Relaxed point defects in RbTlTi2O5 (Cm)

Each is one defect in a periodic cell, named by the atoms that it adds and removes. Nearby atoms may have rearranged, and its site needn't be the most stable one. Unless it was free, the lattice is the bulk crystal's, which may come from another functional.

Al in place of one Ti atom (AlO30Rb6Ti11Tl6, charge -1), loosely relaxed in r2SCAN:
54
Lattice="-4.3281 5.62 -6.8954 -4.3281 -5.62 -6.8954 -11.3887 0 0.1908" pbc="T T T"
Rb -15.835 0.001 -12.635
O -18.849 0 -12.469
Ti -7.678 0 -10.928
Ti -13.255 -1.839 -10.752
Ti -13.254 1.838 -10.752
O -9.488 0 -10.595
O -7.342 -1.878 -10.368
O -15.114 -1.828 -10.382
O -15.114 1.827 -10.381
O -7.343 1.876 -10.367
O -12.922 -0.001 -10.144
O -11.366 -1.849 -10.045
O -17.158 -0.001 -9.961
O -11.366 1.848 -10.044
Al -11.077 0 -9.662
Ti -16.786 -1.864 -9.552
Ti -16.786 1.863 -9.552
O -5.131 -1.888 -8.018
O -10.674 0 -7.957
O -5.132 1.886 -8.017
O -10.814 -3.768 -7.93
O -10.813 3.768 -7.929
Tl -8.903 -1.737 -7.849
Tl -8.901 1.734 -7.85
Tl -14.472 -3.743 -7.584
Tl -14.42 0 -7.641
Tl -14.473 3.743 -7.584
Rb -5.889 -3.746 -5.881
Rb -5.828 -0.001 -5.894
Rb -5.889 3.746 -5.882
Rb -11.447 -1.86 -5.778
Rb -11.447 1.859 -5.778
O -8.811 -3.836 -5.58
O -14.471 -1.879 -5.571
O -8.767 -0.001 -5.606
O -14.47 1.878 -5.571
O -8.811 3.836 -5.581
Ti -3.262 -1.877 -4.032
Ti -3.262 1.876 -4.033
Ti -8.93 -0.001 -3.889
O -5.103 -1.863 -3.673
O -5.102 1.861 -3.675
O -10.789 0 -3.525
O -2.985 -0.001 -3.471
O -8.681 -1.89 -3.342
O -8.681 1.889 -3.344
O -7.072 -0.001 -3.191
O -12.773 -1.881 -3.107
O -12.772 1.88 -3.108
Ti -6.749 -1.902 -2.763
Ti -6.749 1.902 -2.764
Ti -12.447 -0.001 -2.672
O -0.813 0 -1.134
Tl -4.453 -0.001 -0.804

Al in place of one Ti atom (AlO30Rb6Ti11Tl6, charge +1), loosely relaxed in r2SCAN:
54
Lattice="-4.3281 5.62 -6.8954 -4.3281 -5.62 -6.8954 -11.3887 0 0.1908" pbc="T T T"
Rb -15.779 0.083 -12.659
O -18.7 0.222 -12.561
Al -7.547 0.053 -10.925
Ti -13.285 -1.865 -10.773
O -7.232 -1.811 -10.784
Ti -13.366 1.868 -10.637
O -15.214 -1.789 -10.544
O -9.323 0.01 -10.522
O -7.333 1.87 -10.455
O -11.374 -1.869 -10.161
O -13.005 -0.018 -10.166
O -15.18 1.828 -10.156
O -11.424 1.885 -10.031
O -17.322 -0.033 -9.694
Ti -10.976 0.002 -9.699
Ti -16.759 -1.892 -9.621
Ti -16.876 1.871 -9.401
O -10.639 -3.716 -8.026
Tl -8.796 -1.793 -7.972
O -10.684 -0.089 -7.974
O -10.712 3.852 -7.977
O -16.258 -2.206 -7.863
O -5.308 1.912 -7.869
Tl -8.664 1.862 -7.717
Tl -14.415 0.006 -7.639
Tl -14.423 3.764 -7.526
Tl -15.009 -3.807 -6.96
Rb -6.39 -3.706 -5.859
Rb -5.843 -0.04 -5.92
Rb -5.829 3.867 -5.885
Rb -11.391 -1.913 -5.75
Rb -11.433 1.883 -5.845
O -14.434 1.823 -5.741
O -14.388 -2.046 -5.646
O -8.811 0.052 -5.575
O -8.79 3.729 -5.59
O -9.051 -3.749 -5.461
Ti -3.25 1.919 -4.203
Ti -3.26 -1.918 -4.055
Ti -8.979 0.033 -3.861
O -5.085 1.896 -3.777
O -5.1 -1.88 -3.743
O -2.949 -0.002 -3.687
O -10.882 -0.012 -3.594
O -8.712 -1.84 -3.252
O -7.062 0.023 -3.254
O -8.743 1.896 -3.22
O -12.843 1.899 -3.134
O -12.889 -1.852 -2.885
Ti -6.736 -1.849 -2.787
Ti -6.713 1.891 -2.832
Ti -12.466 0.042 -2.69
O -0.734 0.246 -1.12
Tl -4.474 -0.022 -0.948

Al in place of one Ti atom (AlO30Rb6Ti11Tl6, atomic moments summing to 0.8 μB), loosely relaxed in r2SCAN:
54
Lattice="-4.3281 5.62 -6.8954 -4.3281 -5.62 -6.8954 -11.3887 0 0.1908" pbc="T T T"
Rb -15.839 0 -12.648
O -18.808 -0.001 -12.432
Ti -7.691 -0.001 -10.9
Ti -13.27 -1.856 -10.771
Ti -13.269 1.856 -10.771
O -9.521 0 -10.67
O -15.121 -1.83 -10.393
O -15.121 1.829 -10.393
O -7.396 -1.873 -10.259
O -7.395 1.872 -10.26
O -12.925 0 -10.227
O -11.387 -1.848 -9.995
O -17.163 -0.001 -9.963
O -11.386 1.847 -9.994
Al -11.093 -0.001 -9.762
Ti -16.786 -1.857 -9.535
Ti -16.786 1.856 -9.535
O -5.096 -1.868 -8.008
O -10.611 -0.001 -8.037
O -5.096 1.867 -8.009
O -10.708 -3.732 -7.937
Tl -8.936 -1.784 -7.851
Tl -8.933 1.783 -7.852
O -10.709 3.732 -7.936
Tl -14.457 -3.756 -7.572
Tl -14.437 -0.001 -7.628
Tl -14.457 3.755 -7.573
Rb -5.885 -3.737 -5.897
Rb -5.845 -0.001 -5.889
Rb -5.885 3.736 -5.897
Rb -11.474 -1.888 -5.743
Rb -11.473 1.887 -5.743
O -8.804 -3.781 -5.607
O -8.769 -0.002 -5.636
O -8.804 3.781 -5.607
O -14.448 -1.93 -5.548
O -14.448 1.93 -5.548
Ti -3.272 -1.882 -4.017
Ti -3.272 1.881 -4.016
Ti -8.94 -0.001 -3.904
O -5.13 -1.863 -3.712
O -5.13 1.862 -3.713
O -10.8 -0.001 -3.557
O -2.997 -0.001 -3.48
O -8.676 -1.885 -3.374
O -8.675 1.884 -3.375
O -12.788 -1.89 -3.089
O -7.098 -0.001 -3.136
O -12.788 1.889 -3.09
Ti -6.736 -1.897 -2.765
Ti -6.736 1.896 -2.766
Ti -12.446 0 -2.674
O -0.78 0 -1.143
Tl -4.426 -0.001 -0.758
